Relaxed crystal structures

YOI (Pnma), relaxed in r2SCAN+rVV10:
{"group": "Pnma", "cell": {"a": 14.581, "b": 3.9, "c": 9.905}, "sites": [["Y", "4c", 0.2144, 0.25, 0.9986], ["Y", "4c", 0.0441, 0.75, 0.8642], ["O", "4c", 0.1892, 0.75, 0.9102], ["O", "4c", 0.0631, 0.25, 0.9689], ["I", "4c", 0.1112, 0.25, 0.609], ["I", "4c", 0.1346, 0.75, 0.2489]]}

ScOBr (I4/m), relaxed in r2SCAN+rVV10:
{"group": "I4/m", "cell": {"a": 11.567, "c": 3.479}, "sites": [["Sc", "8h", 0.3648, 0.1269, 0], ["O", "8h", 0.4537, 0.1394, 0.5], ["Br", "8h", 0.1771, 0.1309, 0.5]]}

ScOI (I4/m), relaxed in r2SCAN+rVV10:
{"group": "I4/m", "cell": {"a": 12.094, "c": 3.643}, "sites": [["Sc", "8h", 0.3789, 0.122, 0], ["O", "8h", 0.4571, 0.1291, 0.5], ["I", "8h", 0.1806, 0.1258, 0.5]]}

LaOI (Imm2), relaxed in r2SCAN+rVV10:
{"group": "Imm2", "cell": {"a": 30.598, "b": 4.152, "c": 9.137}, "sites": [["La", "2b", 0, 0.5, 0.3766], ["La", "4c", 0.068, 0, 0.636], ["La", "4c", 0.134, 0.5, 0.3683], ["La", "4c", 0.2024, 0, 0.6075], ["O", "2a", 0, 0, 0.506], ["O", "4c", 0.0671, 0.5, 0.507], ["O", "4c", 0.1332, 0, 0.4989], ["O", "4c", 0.1959, 0.5, 0.5063], ["I", "2b", 0, 0.5, 0.8401], ["I", "4c", 0.0673, 0, 0.1651], ["I", "4c", 0.1414, 0.5, 0.8393], ["I", "4c", 0.2094, 0, 0.1939]]}

LaOI (Imm2), relaxed in r2SCAN+rVV10:
{"group": "Imm2", "cell": {"a": 88.721, "b": 4.152, "c": 9.138}, "sites": [["La", "2a", 0, 0, 0.6357], ["La", "4c", 0.0234, 0.5, 0.3762], ["La", "4c", 0.0468, 0, 0.6356], ["La", "4c", 0.0702, 0.5, 0.3761], ["La", "4c", 0.0936, 0, 0.6354], ["La", "4c", 0.117, 0.5, 0.3756], ["La", "4c", 0.1405, 0, 0.6346], ["La", "4c", 0.1637, 0.5, 0.3743], ["La", "4c", 0.1873, 0, 0.6329], ["La", "4c", 0.21, 0.5, 0.3646], ["La", "4c", 0.2336, 0, 0.6032], ["O", "2b", 0, 0.5, 0.506], ["O", "4c", 0.0234, 0, 0.506], ["O", "4c", 0.0468, 0.5, 0.5059], ["O", "4c", 0.0702, 0, 0.5058], ["O", "4c", 0.0936, 0.5, 0.5057], ["O", "4c", 0.117, 0, 0.5054], ["O", "4c", 0.1404, 0.5, 0.505], ["O", "4c", 0.1638, 0, 0.5039], ["O", "4c", 0.1869, 0.5, 0.5038], ["O", "4c", 0.2098, 0, 0.4952], ["O", "4c", 0.2314, 0.5, 0.502], ["I", "2a", 0, 0, 0.172], ["I", "4c", 0.0234, 0.5, 0.8399], ["I", "4c", 0.0468, 0, 0.1719], ["I", "4c", 0.0702, 0.5, 0.8398], ["I", "4c", 0.0936, 0, 0.1715], ["I", "4c", 0.1171, 0.5, 0.8392], ["I", "4c", 0.1403, 0, 0.1705], ["I", "4c", 0.1641, 0.5, 0.8379], ["I", "4c", 0.1869, 0, 0.1625], ["I", "4c", 0.2127, 0.5, 0.8356], ["I", "4c", 0.236, 0, 0.1898]]}

YOI (Imm2), relaxed in r2SCAN+rVV10:
{"group": "Imm2", "cell": {"a": 28.561, "b": 3.912, "c": 9.421}, "sites": [["Y", "2b", 0, 0.5, 0.388], ["Y", "4c", 0.0683, 0, 0.6199], ["Y", "4c", 0.1358, 0.5, 0.3829], ["Y", "4c", 0.204, 0, 0.5968], ["O", "2a", 0, 0, 0.5038], ["O", "4c", 0.0677, 0.5, 0.5058], ["O", "4c", 0.1346, 0, 0.4984], ["O", "4c", 0.201, 0.5, 0.4984], ["I", "2b", 0, 0.5, 0.8247], ["I", "4c", 0.0681, 0, 0.1816], ["I", "4c", 0.1436, 0.5, 0.8196], ["I", "4c", 0.2064, 0, 0.1894]]}

AcOI (Imm2), relaxed in r2SCAN+rVV10:
{"group": "Imm2", "cell": {"a": 32.446, "b": 4.327, "c": 8.499}, "sites": [["Ac", "2b", 0, 0.5, 0.368], ["Ac", "4c", 0.0676, 0, 0.6525], ["Ac", "4c", 0.133, 0.5, 0.3545], ["Ac", "4c", 0.1992, 0, 0.6266], ["O", "2a", 0, 0, 0.5105], ["O", "4c", 0.0671, 0.5, 0.5096], ["O", "4c", 0.1318, 0, 0.501], ["O", "4c", 0.1913, 0.5, 0.518], ["I", "2b", 0, 0.5, 0.8576], ["I", "4c", 0.0657, 0, 0.15], ["I", "4c", 0.1398, 0.5, 0.8741], ["I", "4c", 0.2133, 0, 0.1941]]}

ScOBr (Pnma), relaxed in r2SCAN+rVV10:
{"group": "Pnma", "cell": {"a": 11.76, "b": 3.532, "c": 18.591}, "sites": [["Sc", "4c", 0.3439, 0.25, 0.1608], ["Sc", "4c", 0.1263, 0.75, 0.1478], ["Sc", "4c", 0.1141, 0.25, 0.0023], ["O", "4c", 0.2752, 0.75, 0.1971], ["O", "4c", 0.1918, 0.25, 0.1033], ["O", "4c", 0.0426, 0.75, 0.0478], ["Br", "4c", 0.4703, 0.75, 0.0876], ["Br", "4c", 0.997, 0.25, 0.2225], ["Br", "4c", 0.2335, 0.75, 0.9267]]}

ScOBr (Pnma), relaxed in r2SCAN+rVV10:
{"group": "Pnma", "cell": {"a": 16.469, "b": 3.923, "c": 11.171}, "sites": [["Sc", "4c", 0.1691, 0.25, 0.3188], ["Sc", "4c", 0.1626, 0.75, 0.0979], ["Sc", "4c", 0.0083, 0.25, 0.1134], ["O", "4c", 0.1824, 0.75, 0.2752], ["O", "4c", 0.1345, 0.25, 0.1312], ["O", "4c", 0.0312, 0.75, 0.0682], ["Br", "4c", 0.3216, 0.75, 0.0577], ["Br", "4c", 0.0107, 0.25, 0.3507], ["Br", "4c", 0.1566, 0.75, 0.8498]]}

ScOBr (Pnma), relaxed in r2SCAN+rVV10:
{"group": "Pnma", "cell": {"a": 32.93, "b": 3.929, "c": 11.182}, "sites": [["Sc", "4c", 0.2093, 0.25, 0.6203], ["Sc", "4c", 0.2061, 0.75, 0.4003], ["Sc", "4c", 0.1285, 0.25, 0.4153], ["Sc", "4c", 0.1215, 0.75, 0.1879], ["Sc", "4c", 0.0446, 0.25, 0.2151], ["Sc", "4c", 0.0386, 0.75, 0.9862], ["O", "4c", 0.2161, 0.75, 0.5773], ["O", "4c", 0.1922, 0.25, 0.4336], ["O", "4c", 0.1405, 0.75, 0.3686], ["O", "4c", 0.1095, 0.25, 0.2309], ["O", "4c", 0.0573, 0.75, 0.1702], ["O", "4c", 0.0261, 0.25, 0.0313], ["Br", "4c", 0.2856, 0.75, 0.3592], ["Br", "4c", 0.1304, 0.25, 0.6533], ["Br", "4c", 0.2032, 0.75, 0.1512], ["Br", "4c", 0.0483, 0.25, 0.4509], ["Br", "4c", 0.1185, 0.75, 0.9513], ["Br", "4c", 0.9649, 0.25, 0.2503]]}
